Relaxed structures from a DFT study of these cases:
- tetraisopropoxohafnium adsorbed on a full inhibitor layer of bis(dimethylamino)dimethylsilane (bound by SiMe2(NMe2)2 → SiC4H12N* + C2H6N*; 1.3 per nm²) on bare W(110)
- the reaction Hf(OiPr)4 → C12H27HfO4* + H* (by C-H scission; Hf(OiPr)4 = tetraisopropoxohafnium) at a full inhibitor layer of bis(dimethylamino)dimethylsilane (bound by SiMe2(NMe2)2 → SiC4H12N* + C2H6N*; 1.3 per nm²) on bare W(110)
- the reaction [C2H6N]* + Hf(OiPr)4 → OiPr* + [C2H6N]Hf(OiPr)3 (Hf(OiPr)4 = tetraisopropoxohafnium) at a full inhibitor layer of bis(dimethylamino)dimethylsilane (bound by SiMe2(NMe2)2 → SiC4H12N* + C2H6N*; 1.3 per nm²) on bare W(110)
- the reaction Hf(OiPr)4 → Hf(OiPr)3* + OiPr* (Hf(OiPr)4 = tetraisopropoxohafnium) at a full inhibitor layer of bis(dimethylamino)dimethylsilane (bound by SiMe2(NMe2)2 → SiC4H12N* + C2H6N*; 1.3 per nm²) on bare W(110)
- tetraisopropoxohafnium adsorbed on a full inhibitor layer of bis(dimethylamino)dimethylsilane (bound by SiMe2(NMe2)2 → SiC4H12N* + C2H6N*; 1.3 per nm²), less one molecule per cell, on bare W(110)
- the reaction Hf(OiPr)4 → Hf(OiPr)3* + OiPr* (Hf(OiPr)4 = tetraisopropoxohafnium) at a full inhibitor layer of bis(dimethylamino)dimethylsilane (bound by SiMe2(NMe2)2 → SiC4H12N* + C2H6N*; 1.3 per nm²), less one molecule per cell, on bare W(110)

They can include metastable forms and reference structures, such as a clean host or a free molecule. Learned potentials proposed many of the starting structures, and made any amorphous part.

A slab (C18H46HfN2O4SiW84), relaxed in r2SCAN+rVV10 with the first 42 atoms held:
156
Lattice="12.9382 0 0 -5.9863 11.47 0 0 0 27.5" pbc="T T F"
W 3.862 0.273 6
W 11.586 0.819 6
W 6.373 1.365 6
W 1.159 1.912 6
W 8.883 2.458 6
W 3.669 3.004 6
W -1.545 3.55 6
W 6.179 4.096 6
W 0.965 4.643 6
W 8.69 5.189 6
W 3.476 5.735 6
W -1.738 6.281 6
W 5.986 6.827 6
W 0.772 7.374 6
W 8.497 7.92 6
W 3.283 8.466 6
W -1.931 9.012 6
W 5.793 9.558 6
W 0.579 10.104 6
W -4.635 10.651 6
W 3.09 11.197 6
W 0 0 8.235
W 7.724 0.546 8.235
W 2.51 1.092 8.235
W 10.235 1.639 8.235
W 5.021 2.185 8.235
W -0.193 2.731 8.235
W 7.531 3.277 8.235
W 2.317 3.823 8.235
W 10.042 4.37 8.235
W 4.828 4.916 8.235
W -0.386 5.462 8.235
W 7.338 6.008 8.235
W 2.124 6.554 8.235
W -3.09 7.101 8.235
W 4.635 7.647 8.235
W -0.579 8.193 8.235
W 7.145 8.739 8.235
W 1.931 9.285 8.235
W -3.283 9.832 8.235
W 4.441 10.378 8.235
W -0.772 10.924 8.235
W 3.856 0.272 10.47
W 11.593 0.816 10.491
W 6.379 1.376 10.477
W 1.161 1.923 10.495
W 8.876 2.44 10.463
W 3.651 2.984 10.483
W -1.538 3.548 10.467
W 6.184 4.108 10.474
W 0.959 4.621 10.497
W 8.684 5.184 10.472
W 3.466 5.723 10.47
W -1.734 6.281 10.453
W 5.985 6.838 10.465
W 0.782 7.375 10.463
W 8.484 7.91 10.472
W 3.297 8.479 10.472
W -1.931 9.008 10.455
W 5.794 9.562 10.465
W 0.577 10.12 10.469
W -4.631 10.666 10.48
W 3.084 11.192 10.478
W 10.222 1.641 12.571
W 5.037 2.199 12.592
W 10.066 4.374 12.567
W 4.792 4.922 12.574
W -0.391 5.494 12.603
W 2.109 6.596 12.618
W -3.089 7.085 12.619
W 4.637 7.647 12.601
W -0.583 8.197 12.616
W 7.159 8.717 12.624
W -3.283 9.773 12.598
W -0.759 10.914 12.591
W -5.959 11.463 12.625
W 7.719 0.577 12.748
W 7.526 3.333 12.696
W 7.346 6.007 12.727
W 1.901 9.3 12.657
W 2.57 1.045 12.769
W -0.242 2.728 12.798
W 2.299 3.823 12.758
W 4.476 10.379 12.76
N 7.42 4.681 14.486
H 7.724 1.598 14.62
H 5.413 4.09 14.798
Si 2.5 10.468 14.844
O 2.924 0.859 14.906
H 9.423 5.255 14.872
H -1.572 10.933 14.852
O -0.493 2.812 14.989
H 10.648 3.699 15.025
H -0.275 5.403 15.029
N 4.335 10.298 15.038
O 2.313 3.947 15.078
H 3.898 5.193 15.239
H 4.156 8.194 15.186
C 8.049 0.798 15.348
H 10.88 0.846 15.281
Hf 1.422 2.18 15.317
H 1.817 6.561 15.335
C 6.28 4.442 15.371
C 8.519 4.967 15.416
H -3.654 9.778 15.44
H 5.784 8.838 15.5
C -2.235 11.395 15.613
C -1.417 3.662 15.687
C 4.715 9.015 15.652
H 6.143 11.148 15.686
C 5.064 11.347 15.746
H 8.9 1.261 15.849
C 3.072 4.878 15.879
C -0.841 5.042 15.9
H 6.02 5.351 15.93
H 7.215 0.727 16.045
H 5.2 1.425 16.078
H 6.516 3.645 16.094
H 8.716 4.095 16.053
H -1.624 5.773 16.113
H 8.26 5.819 16.061
C 2.297 6.124 16.22
C -3.077 10.294 16.216
H 1.855 8.515 16.328
C 1.718 9.59 16.33
H 0.644 9.781 16.265
C 4.6 0.679 16.607
H 3.004 6.854 16.617
H -0.148 5.02 16.743
H 4.493 9.021 16.729
H -2.435 9.555 16.703
H 4.77 11.373 16.805
H 10.581 2.136 16.932
H 4.188 3.324 16.888
H -3.774 10.707 16.949
C 11.115 3.078 17.027
H 1.536 5.951 16.981
C 3.59 4.202 17.129
H -0.716 11.468 17.135
O 1.272 1.775 17.222
H 3.971 1.182 17.339
H 2.091 10.002 17.275
H 10.463 3.788 17.54
H -0.943 2.923 17.649
H 4.211 4.897 17.697
H 2.756 3.893 17.764
H 12.017 0.71 18.343
H -5.587 11.006 18.396
C 1.039 1.586 18.602
C 0.028 0.472 18.82
H 0.617 2.523 18.998
H 2.753 0.344 19.052
H 3.069 2.083 19.186
C 2.328 1.302 19.358
H -0.15 0.321 19.887
H 2.124 1.257 20.43

A slab (C18H46HfN2O4SiW84), relaxed in r2SCAN+rVV10 with the first 42 atoms held:
156
Lattice="12.9382 0 0 -5.9863 11.47 0 0 0 27.5" pbc="T T F"
W 3.862 0.273 6
W 11.586 0.819 6
W 6.373 1.365 6
W 1.159 1.912 6
W 8.883 2.458 6
W 3.669 3.004 6
W -1.545 3.55 6
W 6.179 4.096 6
W 0.965 4.643 6
W 8.69 5.189 6
W 3.476 5.735 6
W -1.738 6.281 6
W 5.986 6.827 6
W 0.772 7.374 6
W 8.497 7.92 6
W 3.283 8.466 6
W -1.931 9.012 6
W 5.793 9.558 6
W 0.579 10.104 6
W -4.635 10.651 6
W 3.09 11.197 6
W 0 0 8.235
W 7.724 0.546 8.235
W 2.51 1.092 8.235
W 10.235 1.639 8.235
W 5.021 2.185 8.235
W -0.193 2.731 8.235
W 7.531 3.277 8.235
W 2.317 3.823 8.235
W 10.042 4.37 8.235
W 4.828 4.916 8.235
W -0.386 5.462 8.235
W 7.338 6.008 8.235
W 2.124 6.554 8.235
W -3.09 7.101 8.235
W 4.635 7.647 8.235
W -0.579 8.193 8.235
W 7.145 8.739 8.235
W 1.931 9.285 8.235
W -3.283 9.832 8.235
W 4.441 10.378 8.235
W -0.772 10.924 8.235
W 3.856 0.273 10.471
W 11.594 0.82 10.5
W 6.384 1.374 10.476
W 1.154 1.911 10.476
W 8.882 2.442 10.47
W 3.653 2.981 10.478
W -1.539 3.549 10.475
W 6.185 4.105 10.476
W 0.956 4.619 10.487
W 8.683 5.183 10.478
W 3.472 5.732 10.455
W -1.737 6.282 10.456
W 5.987 6.834 10.471
W 0.78 7.372 10.46
W 8.485 7.913 10.471
W 3.299 8.477 10.471
W -1.931 9.011 10.459
W 5.793 9.563 10.463
W 0.577 10.117 10.464
W -4.627 10.67 10.488
W 3.086 11.194 10.484
W 0.013 0.001 12.615
W 10.232 1.659 12.591
W 5.023 2.187 12.588
W 2.311 3.798 12.621
W 10.064 4.374 12.586
W 4.779 4.91 12.589
W -0.379 5.489 12.605
W 2.119 6.565 12.622
W -3.09 7.082 12.616
W 4.631 7.649 12.602
W -0.576 8.197 12.615
W 7.149 8.721 12.626
W 1.907 9.276 12.641
W -3.278 9.785 12.604
W -0.757 10.909 12.592
W 7.72 0.583 12.732
W 7.5 3.332 12.709
W 7.354 6.017 12.722
W 2.57 1.059 12.821
W -0.214 2.735 12.848
W 4.459 10.384 12.774
N 7.299 4.702 14.478
H 7.648 1.512 14.698
H 5.168 4.404 14.719
Si 2.448 10.401 14.844
O 2.89 0.851 14.913
O -0.377 2.937 14.992
H 9.315 5.124 14.95
H -0.065 5.561 15.002
N 4.286 10.368 15.042
H -1.302 11.354 14.969
H 10.829 3.95 15.074
H -3.065 9.627 15.145
H 10.594 0.972 15.252
C 6.089 4.607 15.3
H 4.27 8.261 15.263
C 7.844 0.665 15.41
C 8.385 4.858 15.458
H 5.845 9.035 15.527
Hf 1.423 2.13 15.567
H 3.158 5.908 15.619
H 6 11.432 15.633
C 10.897 0.032 15.719
C 3.83 0.056 15.657
C -1.228 3.851 15.718
C 4.768 9.137 15.692
H 6.901 0.522 15.939
C -0.569 5.198 15.912
H 5.938 5.525 15.881
H 6.165 3.752 15.99
H 8.521 3.933 16.036
C -2.778 10.206 16.034
H 8.583 1.088 16.096
H 8.162 5.679 16.154
H -1.312 5.947 16.195
H 2.004 8.303 16.164
H 0.665 9.442 16.23
C 1.754 9.357 16.266
O 2.322 3.563 16.44
H 4.78 1.788 16.523
H -2.064 9.595 16.592
H -3.672 10.369 16.634
H 0.201 5.139 16.684
C 3.054 5.834 16.706
H 10.623 0.041 16.785
H 4.56 9.164 16.771
C 4.327 0.848 16.85
H 10.771 2.321 16.94
H 4.223 4.055 16.943
O 0.809 1.029 17.036
H 2.072 6.221 16.987
C -1.646 3.27 17.054
C 3.204 4.395 17.162
H 3.814 6.463 17.177
H 2.104 9.722 17.24
H 5.076 0.27 17.397
H 3.505 1.071 17.535
H 6.951 10.04 17.457
H 10.621 3.974 17.55
H -0.777 3.123 17.7
C 0.225 0.576 18.237
H 12.097 0.837 18.206
C 7.292 10.535 18.366
H -4.612 10.24 18.555
C 2.957 4.243 18.653
H 1.937 4.554 18.898
H 3.089 3.207 18.966
H 3.651 4.869 19.217
H 6.683 10.184 19.202
H 0.754 2.363 19.337
C 0.854 1.281 19.427
H 1.917 1.038 19.488
H 0.375 0.964 20.356

A slab (C6H18N2SiW84), relaxed in r2SCAN+rVV10 with the first 42 atoms held:
111
Lattice="12.9382 0 0 -5.9863 11.47 0 0 0 25" pbc="T T F"
W 3.862 0.273 6
W 11.586 0.819 6
W 6.373 1.365 6
W 1.159 1.912 6
W 8.883 2.458 6
W 3.669 3.004 6
W -1.545 3.55 6
W 6.179 4.096 6
W 0.965 4.643 6
W 8.69 5.189 6
W 3.476 5.735 6
W -1.738 6.281 6
W 5.986 6.827 6
W 0.772 7.374 6
W 8.497 7.92 6
W 3.283 8.466 6
W -1.931 9.012 6
W 5.793 9.558 6
W 0.579 10.104 6
W -4.635 10.651 6
W 3.09 11.197 6
W 0 0 8.235
W 7.724 0.546 8.235
W 2.51 1.092 8.235
W 10.235 1.639 8.235
W 5.021 2.185 8.235
W -0.193 2.731 8.235
W 7.531 3.277 8.235
W 2.317 3.823 8.235
W 10.042 4.37 8.235
W 4.828 4.916 8.235
W -0.386 5.462 8.235
W 7.338 6.008 8.235
W 2.124 6.554 8.235
W -3.09 7.101 8.235
W 4.635 7.647 8.235
W -0.579 8.193 8.235
W 7.145 8.739 8.235
W 1.931 9.285 8.235
W -3.283 9.832 8.235
W 4.441 10.378 8.235
W -0.772 10.924 8.235
W 3.859 0.271 10.472
W 11.576 0.802 10.48
W 6.381 1.372 10.482
W 1.157 1.913 10.468
W 8.881 2.442 10.476
W 3.669 2.998 10.465
W -1.542 3.552 10.464
W 6.188 4.103 10.479
W 0.967 4.642 10.474
W 8.685 5.183 10.48
W 3.473 5.734 10.465
W -1.736 6.284 10.463
W 5.99 6.834 10.47
W 0.777 7.377 10.467
W 8.489 7.91 10.48
W 3.297 8.476 10.473
W -1.931 9.013 10.468
W 5.793 9.557 10.469
W 0.576 10.118 10.47
W -4.637 10.649 10.473
W 3.082 11.192 10.487
W 2.512 1.098 12.638
W 10.25 1.654 12.599
W 4.992 2.185 12.62
W -0.175 2.72 12.633
W 2.301 3.814 12.641
W 10.083 4.376 12.601
W 4.784 4.911 12.593
W -0.371 5.468 12.631
W 2.115 6.57 12.632
W -3.077 7.094 12.631
W 4.639 7.645 12.606
W -0.581 8.195 12.63
W 7.153 8.714 12.634
W 1.919 9.282 12.647
W -3.29 9.819 12.634
W -0.786 10.921 12.618
W -5.968 11.466 12.613
W 7.717 0.586 12.741
W 7.489 3.31 12.699
W 7.38 6.003 12.729
W 4.46 10.385 12.786
N 7.422 4.64 14.469
H 7.573 1.464 14.731
H 5.298 4.577 14.821
H 9.543 4.693 14.833
Si 2.516 10.409 14.862
N 4.356 10.501 15.054
H 10.508 1.143 15.232
H 4.509 8.404 15.349
C 7.785 0.615 15.433
C 6.254 4.6 15.366
C 8.584 4.678 15.374
H 11.99 0.246 15.568
H 6.013 9.31 15.588
C 10.902 0.232 15.694
C 4.931 9.329 15.748
H 6.829 0.405 15.915
H 6.264 3.693 15.985
H 8.584 3.8 16.032
H 6.244 5.481 16.019
H 8.575 5.588 15.988
H 2.234 8.235 16.109
H 8.472 1.061 16.158
H 0.808 9.263 16.202
C 1.899 9.264 16.234
H 10.666 0.244 16.767
H 4.719 9.379 16.823
H 2.219 9.633 17.215

A slab (C18H46HfN2O4SiW84), relaxed in r2SCAN+rVV10 with the first 42 atoms held:
156
Lattice="12.9382 0 0 -5.9863 11.47 0 0 0 27.5" pbc="T T F"
W 3.862 0.273 6
W 11.586 0.819 6
W 6.373 1.365 6
W 1.159 1.912 6
W 8.883 2.458 6
W 3.669 3.004 6
W -1.545 3.55 6
W 6.179 4.096 6
W 0.965 4.643 6
W 8.69 5.189 6
W 3.476 5.735 6
W -1.738 6.281 6
W 5.986 6.827 6
W 0.772 7.374 6
W 8.497 7.92 6
W 3.283 8.466 6
W -1.931 9.012 6
W 5.793 9.558 6
W 0.579 10.104 6
W -4.635 10.651 6
W 3.09 11.197 6
W 0 0 8.235
W 7.724 0.546 8.235
W 2.51 1.092 8.235
W 10.235 1.639 8.235
W 5.021 2.185 8.235
W -0.193 2.731 8.235
W 7.531 3.277 8.235
W 2.317 3.823 8.235
W 10.042 4.37 8.235
W 4.828 4.916 8.235
W -0.386 5.462 8.235
W 7.338 6.008 8.235
W 2.124 6.554 8.235
W -3.09 7.101 8.235
W 4.635 7.647 8.235
W -0.579 8.193 8.235
W 7.145 8.739 8.235
W 1.931 9.285 8.235
W -3.283 9.832 8.235
W 4.441 10.378 8.235
W -0.772 10.924 8.235
W -1.549 3.576 10.447
W 3.861 0.277 10.47
W 11.578 0.802 10.482
W 6.38 1.37 10.478
W 1.177 1.921 10.453
W 8.88 2.438 10.47
W 3.648 2.977 10.494
W 6.182 4.102 10.476
W 0.963 4.63 10.492
W 8.674 5.188 10.47
W 3.465 5.713 10.478
W -1.735 6.288 10.454
W 5.986 6.834 10.469
W 0.773 7.362 10.471
W 8.486 7.911 10.477
W 3.299 8.475 10.47
W -1.93 9.017 10.453
W 5.796 9.557 10.469
W 0.583 10.119 10.464
W -4.626 10.674 10.485
W 3.086 11.193 10.49
W 10.26 1.639 12.611
W 5.017 2.171 12.609
W -0.211 2.724 12.601
W 10.068 4.37 12.552
W 4.794 4.898 12.58
W 2.129 6.577 12.602
W -3.083 7.105 12.61
W 4.646 7.636 12.606
W -0.578 8.22 12.595
W 7.153 8.708 12.633
W -3.272 9.793 12.604
W -0.748 10.921 12.589
W 6.941 11.454 12.61
W 7.734 0.58 12.748
W 7.496 3.294 12.678
W -0.404 5.514 12.744
W 7.386 5.997 12.723
W 1.92 9.283 12.656
W 2.286 3.8 12.811
W 4.466 10.374 12.782
W 2.522 1.064 12.866
N 7.559 4.581 14.448
H 7.668 1.496 14.733
H 9.689 4.744 14.739
O 2.415 0.738 14.787
H -3.016 10.201 14.804
H 5.488 4.513 14.859
O -0.482 5.583 14.942
Si 2.519 10.406 14.861
N 4.36 10.373 15.046
O 2.14 3.869 15.081
Hf 0.141 3.687 15.17
H -2.646 7.159 15.201
H -0.143 7.572 15.209
H 4.915 0.134 15.321
H 10.632 0.983 15.33
C 8.752 4.561 15.297
H 4.358 8.262 15.253
C 7.902 0.659 15.443
C 6.443 4.532 15.391
H 5.93 9.04 15.499
C -3.139 11.072 15.508
H 12.059 0.003 15.592
H 3.947 3.124 15.641
C 10.975 0.03 15.736
H 3.859 5.714 15.704
C 4.856 9.138 15.681
H 8.844 3.601 15.822
C -0.594 6.748 15.786
H 6.98 0.5 16.005
H 6.479 3.623 16.014
H 6.462 5.414 16.044
H 8.705 5.369 16.037
H -5.115 10.405 15.995
H 8.656 1.091 16.105
C 3.143 3.708 16.103
C -2.033 7.075 16.106
C -1.775 11.323 16.116
H 2.179 8.319 16.228
H 0.805 9.424 16.323
C 1.895 9.366 16.316
C -4.187 10.644 16.515
C 3.646 5.066 16.557
H -2.074 8.042 16.613
H -1.399 10.427 16.616
O -0.776 2.981 16.725
H 4.167 0.67 16.84
H -2.466 6.319 16.763
H 1.25 6.334 16.8
H 4.667 9.157 16.763
H 4.768 11.451 16.811
H 2.141 1.99 16.94
C 0.206 6.511 17.049
H -3.855 9.75 17.048
H 4.553 4.949 17.152
H 2.904 5.551 17.192
H -4.376 11.433 17.246
C 2.556 2.94 17.273
H 2.269 9.762 17.268
H 10.489 2.046 17.413
H -0.19 5.645 17.586
H 0.155 7.38 17.708
C 11.373 2.562 17.812
H 1.766 3.524 17.757
H 3.328 2.744 18.022
H 10.346 4.456 17.972
H 12.526 0.755 18.087
C 10.888 3.76 18.614
C -0.775 1.595 18.679
H 0.088 2.104 19.117
H -1.206 4.285 19.068
H 10.218 3.436 19.412
H 11.544 1.207 19.491
